Relaxed structures from a DFT study of the ligand transfer F* + AlCl3 → Cl* + AlFCl2, which hands Cl to a top Zr atom (originally bonded to 6 F) on β-ZrF4(100)

They can include metastable forms and reference structures, such as a clean host or a free molecule. Learned potentials proposed many of the starting structures, and made any amorphous part.

A slab (AlCl3F128Zr32), relaxed in r2SCAN+rVV10 with the first 54 atoms held:
164
Lattice="12.5928 0 0 3.1541 12.1914 0 0 0 30" pbc="T T F"
F 8.293 0.229 6.013
F 3.203 1.425 6
F 3.574 6.325 6.014
F 11.076 7.521 6
F 10.513 4.226 6.604
F 6.764 6.041 6.618
F 5.794 10.322 6.604
F 14.638 12.137 6.618
F 1.495 4.386 6.896
F 9.369 10.482 6.896
F 5.878 0.895 7.079
F 13.751 6.991 7.079
F 4.005 3.724 7.285
F 11.879 9.819 7.285
Zr 4.113 1.719 7.613
Zr 2.83 5.574 7.57
Zr 11.987 7.815 7.613
Zr 10.704 11.67 7.57
F 10.845 2.102 8.087
F 6.126 8.197 8.088
F 8.74 5.354 8.188
F 4.021 11.45 8.188
F 11.486 5.972 8.32
F 6.767 12.068 8.32
F 4.787 5.819 8.4
F 12.66 11.915 8.4
Zr 11.532 0.152 8.48
Zr 10.416 4.125 8.471
Zr 6.812 6.248 8.48
Zr 5.697 10.221 8.471
F 7.436 0.999 9.049
F 2.662 2.151 9
F 2.717 7.094 9.049
F 10.536 8.247 9.001
F 0.376 1.393 9.327
F 5.309 2.244 9.284
F 8.855 3.015 9.265
F 12.305 3.808 9.312
F 6.688 4.335 9.289
F 8.249 7.488 9.327
F 13.182 8.34 9.285
F 4.135 9.111 9.265
F 7.586 9.904 9.312
F 14.561 10.431 9.289
F 2.225 4.56 9.396
F 10.1 10.656 9.396
F 10.72 0.757 10.428
Zr 7.088 2.545 10.386
Zr 1.327 2.974 10.4
F 10.132 5.055 10.414
F 6.001 6.853 10.428
Zr 2.369 8.641 10.386
Zr 9.201 9.069 10.4
F 5.413 11.15 10.414
F 1.833 1.198 11.446
F 14.091 7.046 11.441
F 9.702 7.283 11.446
F 6.205 0.964 11.458
F 8.64 1.646 11.493
F 3.101 3.348 11.485
F 8.027 4.054 11.465
F 3.925 7.743 11.486
F 10.959 9.422 11.5
F 3.31 10.153 11.457
F 8.659 10.744 11.528
F 12.277 2.464 11.561
F 5.619 3.475 11.551
F 13.404 4.638 11.554
F 7.562 8.556 11.562
F 13.5 9.577 11.557
Zr 9.384 5.392 12.343
Zr 4.659 11.487 12.342
F 12.209 0.1 12.361
Zr 10.609 1.465 12.365
F 10.287 3.487 12.393
F 7.497 6.194 12.372
Zr 5.89 7.564 12.371
F 5.575 9.59 12.389
F 12.962 11.787 12.745
F 5.099 5.684 12.758
F 11.391 5.681 12.771
F 6.667 11.785 12.773
F 2.699 5.196 13.141
F 12.478 7.883 13.126
F 10.556 11.256 13.098
F 4.619 1.791 13.198
Zr 4.297 3.817 13.164
Zr 13.405 5.999 13.164
Zr 12.178 9.915 13.174
Zr 8.674 12.066 13.161
F 1.498 0.658 13.956
F 6.919 1.215 13.99
F 9.294 1.789 13.987
F 2.631 2.856 13.994
F 6.25 3.644 14.039
F 8.625 4.336 14.036
F 9.397 6.756 13.962
F 2.173 7.373 13.984
F 4.573 7.893 13.967
F 8.392 10.112 14.02
F 3.888 10.433 14.013
F 11.807 1.874 14.079
F 13.071 4.078 14.058
F 7.092 7.965 14.079
F 10.582 8.925 14.101
F 14.071 9.749 14.097
F 4.865 0.134 15.1
Zr 0.985 2.322 15.132
Zr 7.792 2.71 15.095
F 4.191 4.57 15.107
F 12.717 6.321 15.11
Zr 8.862 8.394 15.149
Zr 3.113 8.837 15.144
F 12.016 10.776 15.083
F 9.648 3.21 16.07
F 4.889 9.259 16.106
F 0.266 0.691 16.238
F 2.653 1.486 16.162
F 6.019 2.207 16.154
F 1.895 3.909 16.242
F 8.062 6.742 16.185
F 3.524 7.016 16.173
F 8.268 1.019 16.276
F 10.473 7.511 16.276
F 13.972 8.315 16.257
F 9.771 9.97 16.267
F 12.179 3.062 16.469
F 7.456 9.145 16.476
F 2.683 10.374 16.496
F 7.432 4.169 16.553
Zr 11.239 11.24 17.044
Zr 4.492 1.104 17.053
Zr 3.362 5.133 17.051
Zr 12.394 7.239 17.056
F 11.54 5.33 17.219
F 5.436 5.691 17.173
F 6.687 11.473 17.202
F 13.291 11.673 17.186
F 11.976 9.286 17.321
F 4.097 3.197 17.368
F 14.104 6.062 17.434
F 9.384 12.152 17.365
Zr 10.607 3.567 17.819
Zr 7.324 5.731 17.911
Zr 15.217 11.897 17.937
Zr 6.005 9.547 17.964
F 11.115 1.558 18.156
F 9.306 5.301 18.163
F 4.425 10.926 18.222
F 7.116 7.638 18.473
F 4.645 8.334 18.546
F 9.049 2.901 18.685
F 4.462 1.137 18.924
F 3.51 5.247 18.912
F 12.189 7.217 18.923
F 11.318 11.296 18.913
Cl 1.217 1.392 19.182
F 11.889 3.768 19.442
F 6.857 4.896 19.519
F 6.848 10.112 19.548
F 14.623 11.127 19.534
Al 12.801 2.767 20.616
Cl 1.636 3.992 21.478
Cl 11.34 1.72 21.657

A slab (AlCl3F128Zr32), relaxed in r2SCAN+rVV10 with the first 54 atoms held:
164
Lattice="12.5928 0 0 3.1541 12.1914 0 0 0 30" pbc="T T F"
F 8.293 0.229 6.013
F 3.203 1.425 6
F 3.574 6.325 6.014
F 11.076 7.521 6
F 10.513 4.226 6.604
F 6.764 6.041 6.618
F 5.794 10.322 6.604
F 14.638 12.137 6.617
F 1.495 4.386 6.896
F 9.369 10.482 6.896
F 5.878 0.895 7.079
F 13.751 6.991 7.079
F 4.005 3.724 7.285
F 11.879 9.819 7.285
Zr 4.113 1.719 7.613
Zr 2.83 5.574 7.57
Zr 11.987 7.815 7.613
Zr 10.704 11.67 7.57
F 10.845 2.102 8.087
F 6.126 8.197 8.088
F 8.74 5.354 8.188
F 4.021 11.45 8.188
F 11.486 5.972 8.32
F 6.767 12.068 8.32
F 4.787 5.819 8.4
F 12.66 11.915 8.4
Zr 11.532 0.152 8.48
Zr 10.416 4.125 8.471
Zr 6.812 6.248 8.48
Zr 5.697 10.221 8.471
F 7.436 0.999 9.049
F 2.662 2.151 9
F 2.717 7.094 9.049
F 10.536 8.247 9.001
F 0.376 1.393 9.327
F 5.309 2.244 9.284
F 8.855 3.015 9.265
F 12.305 3.808 9.312
F 6.688 4.335 9.289
F 8.249 7.488 9.327
F 13.182 8.34 9.285
F 4.135 9.111 9.265
F 7.586 9.904 9.312
F 14.561 10.431 9.289
F 2.225 4.56 9.396
F 10.1 10.656 9.396
F 10.72 0.757 10.428
Zr 7.088 2.545 10.386
Zr 1.327 2.974 10.4
F 10.132 5.055 10.414
F 6.001 6.853 10.428
Zr 2.369 8.641 10.386
Zr 9.201 9.069 10.4
F 5.413 11.15 10.414
F 6.193 0.96 11.445
F 9.706 7.283 11.443
F 1.835 1.199 11.457
F 8.637 1.644 11.494
F 3.108 3.349 11.467
F 8.028 4.056 11.464
F 14.094 7.054 11.458
F 3.927 7.746 11.488
F 10.959 9.419 11.501
F 3.31 10.154 11.453
F 8.655 10.743 11.526
F 12.279 2.463 11.565
F 5.621 3.467 11.554
F 13.401 4.643 11.552
F 7.57 8.55 11.566
F 13.496 9.58 11.552
Zr 9.385 5.397 12.339
Zr 4.662 11.485 12.343
F 12.213 0.098 12.355
Zr 10.613 1.465 12.366
F 10.29 3.489 12.39
F 7.497 6.194 12.376
Zr 5.891 7.561 12.373
F 5.583 9.585 12.378
F 5.092 5.681 12.743
F 12.966 11.787 12.746
F 11.386 5.686 12.778
F 6.667 11.785 12.786
F 2.693 5.196 13.129
F 12.479 7.877 13.141
F 10.556 11.256 13.093
F 4.614 1.791 13.213
Zr 4.284 3.816 13.158
Zr 13.397 5.989 13.182
Zr 12.181 9.912 13.168
Zr 8.68 12.07 13.153
F 6.929 1.243 13.942
F 2.596 2.846 13.949
F 1.484 0.631 13.985
F 9.305 1.802 13.984
F 6.245 3.665 14.029
F 13.05 4.074 14.044
F 8.626 4.354 14.026
F 9.397 6.769 13.966
F 2.166 7.351 14.018
F 4.577 7.88 13.972
F 8.396 10.107 14.014
F 3.901 10.407 13.991
F 11.812 1.847 14.09
F 7.094 7.964 14.091
F 10.59 8.927 14.111
F 14.073 9.733 14.089
F 4.918 0.127 15.105
Zr 0.982 2.314 15.144
Zr 7.791 2.729 15.07
F 4.177 4.571 15.092
F 12.709 6.311 15.15
Zr 3.12 8.831 15.141
F 12.015 10.785 15.063
Zr 8.869 8.406 15.155
F 2.707 1.518 16.122
F 6.027 2.212 16.126
F 9.637 3.247 16.056
F 4.899 9.25 16.124
F 8.244 1.036 16.234
F 1.902 3.938 16.173
F 8.094 6.758 16.209
F 3.527 7.019 16.188
F 10.5 7.507 16.302
F 13.994 8.344 16.29
F 9.775 9.983 16.266
F 0.315 0.736 16.356
F 12.138 3.136 16.404
F 2.748 10.441 16.393
F 7.411 4.186 16.528
F 7.464 9.155 16.492
Zr 4.517 1.124 17.042
Zr 11.253 11.266 17.012
F 13.298 11.776 17.038
Zr 3.357 5.131 17.052
F 5.435 5.694 17.115
Zr 12.418 7.266 17.091
F 6.701 11.496 17.164
F 11.982 9.325 17.307
F 4.151 3.224 17.354
F 11.592 5.339 17.431
F 9.403 12.162 17.385
F 14.115 6.067 17.453
Zr 10.603 3.549 17.81
Zr 7.298 5.74 17.887
Zr 5.993 9.626 17.961
Zr 15.144 11.81 17.963
F 11.223 1.57 18.103
F 9.272 5.248 18.154
F 4.47 11.163 18.262
F 6.975 7.641 18.441
F 9.027 2.794 18.573
F 4.553 8.571 18.63
F 4.473 1.14 18.913
F 3.592 5.343 18.899
F 14.446 10.359 18.937
F 11.445 11.408 18.875
Cl 1.67 2.69 18.957
F 12.264 7.329 18.961
F 6.859 4.909 19.508
F 6.923 10.141 19.516
F 11.507 3.545 19.727
Cl 12.224 0.479 20.534
Al 12.802 2.6 20.49
Cl 13.156 3.348 22.382

A slab (AlCl3F128Zr32), relaxed in r2SCAN+rVV10 with the first 54 atoms held:
164
Lattice="12.5928 0 0 3.1541 12.1914 0 0 0 30" pbc="T T F"
F 8.293 0.229 6.013
F 3.203 1.425 6
F 3.574 6.325 6.014
F 11.076 7.521 6
F 10.513 4.226 6.604
F 6.764 6.041 6.618
F 5.794 10.322 6.604
F 14.638 12.137 6.618
F 1.495 4.386 6.896
F 9.369 10.482 6.896
F 5.878 0.895 7.079
F 13.751 6.991 7.079
F 4.005 3.724 7.285
F 11.879 9.819 7.285
Zr 4.113 1.719 7.613
Zr 2.83 5.574 7.57
Zr 11.987 7.815 7.613
Zr 10.704 11.67 7.57
F 10.845 2.102 8.087
F 6.126 8.197 8.088
F 8.74 5.354 8.188
F 4.021 11.45 8.188
F 11.486 5.972 8.32
F 6.767 12.068 8.32
F 4.787 5.819 8.4
F 12.66 11.915 8.4
Zr 11.532 0.152 8.48
Zr 10.416 4.125 8.471
Zr 6.812 6.248 8.48
Zr 5.697 10.221 8.471
F 7.436 0.999 9.049
F 2.662 2.151 9
F 2.717 7.094 9.049
F 10.536 8.247 9.001
F 0.376 1.393 9.327
F 5.309 2.244 9.284
F 8.855 3.015 9.265
F 12.305 3.808 9.312
F 6.688 4.335 9.289
F 8.249 7.488 9.327
F 13.182 8.34 9.285
F 4.135 9.111 9.265
F 7.586 9.904 9.312
F 14.561 10.431 9.289
F 2.225 4.56 9.396
F 10.1 10.656 9.396
F 10.72 0.757 10.428
Zr 7.088 2.545 10.386
Zr 1.327 2.974 10.4
F 10.132 5.055 10.414
F 6.001 6.853 10.428
Zr 2.369 8.641 10.386
Zr 9.201 9.069 10.4
F 5.413 11.15 10.414
F 6.214 0.954 11.448
F 1.831 1.191 11.446
F 14.078 7.051 11.442
F 8.643 1.65 11.488
F 3.084 3.336 11.516
F 8.029 4.059 11.456
F 13.389 4.643 11.537
F 9.708 7.289 11.452
F 3.919 7.737 11.484
F 10.969 9.44 11.479
F 13.488 9.577 11.533
F 3.307 10.15 11.468
F 8.674 10.74 11.545
F 12.282 2.461 11.566
F 5.626 3.473 11.567
F 7.564 8.555 11.563
Zr 9.379 5.387 12.339
Zr 4.664 11.489 12.346
F 12.214 0.099 12.373
Zr 10.612 1.467 12.373
F 10.292 3.49 12.393
F 7.492 6.195 12.365
Zr 5.885 7.561 12.364
F 5.574 9.584 12.376
F 5.09 5.684 12.749
F 12.963 11.786 12.742
F 11.387 5.68 12.777
F 6.668 11.78 12.78
F 2.687 5.169 13.139
Zr 12.176 9.914 13.15
F 10.565 11.278 13.127
F 4.607 1.787 13.154
Zr 4.303 3.818 13.19
Zr 13.4 5.98 13.157
F 12.481 7.885 13.16
Zr 8.682 12.089 13.163
F 2.186 7.355 13.95
F 1.51 0.673 13.971
F 6.901 1.256 13.99
F 9.291 1.793 13.974
F 13.102 4.024 14.038
F 8.601 4.336 14.016
F 9.381 6.74 13.965
F 4.572 7.892 13.968
F 10.523 8.932 13.998
F 14.114 9.752 14.011
F 8.363 10.152 14.034
F 3.926 10.436 14.027
F 11.806 1.858 14.099
F 2.704 2.843 14.118
F 6.214 3.649 14.096
F 7.092 7.966 14.071
F 4.843 0.186 15.114
Zr 7.826 2.728 15.136
F 4.183 4.668 15.115
F 12.755 6.263 15.093
Zr 8.871 8.41 15.104
Zr 3.068 8.831 15.1
F 12.048 10.673 15.086
Zr 0.977 2.306 15.172
F 9.606 3.204 16.088
F 4.931 9.227 16.079
F 8.252 0.956 16.206
F 6.078 2.208 16.227
F 8.084 6.803 16.223
F 3.49 7.069 16.201
F 10.494 7.559 16.196
F 13.895 8.308 16.164
F 9.77 9.986 16.234
F 0.248 0.666 16.274
F 2.624 1.437 16.276
F 1.893 3.904 16.279
F 7.447 9.17 16.424
F 15.229 10.346 16.42
F 12.182 3.035 16.509
F 7.394 4.246 16.557
Zr 12.367 7.206 17.045
Zr 11.253 11.225 17.039
Zr 4.518 1.125 17.063
Zr 3.355 5.155 17.053
F 11.459 5.344 17.103
F 13.284 11.76 17.128
F 5.422 5.775 17.216
F 4.13 3.218 17.325
F 6.81 11.416 17.294
F 14.096 6.079 17.437
F 11.964 9.281 17.357
F 9.392 12.147 17.408
Zr 5.959 9.525 17.83
Zr 10.66 3.555 17.945
Zr 7.336 5.782 17.922
F 4.444 10.918 17.948
Zr 15.181 11.835 17.953
F 9.265 5.293 18.223
F 11.279 1.521 18.315
F 7.11 7.769 18.477
F 4.623 8.368 18.518
F 9.031 2.797 18.613
F 4.373 1.154 18.934
F 3.488 5.209 18.917
F 12.121 7.182 18.902
F 11.362 11.329 18.906
F 14.529 10.617 19.218
F 11.644 3.983 19.49
F 6.826 5.069 19.574
F 6.271 10.417 19.696
Cl 1.019 0.732 19.842
Al 5.37 11.359 20.939
Cl 4.038 9.967 21.72
Cl 3.625 0.142 22.105
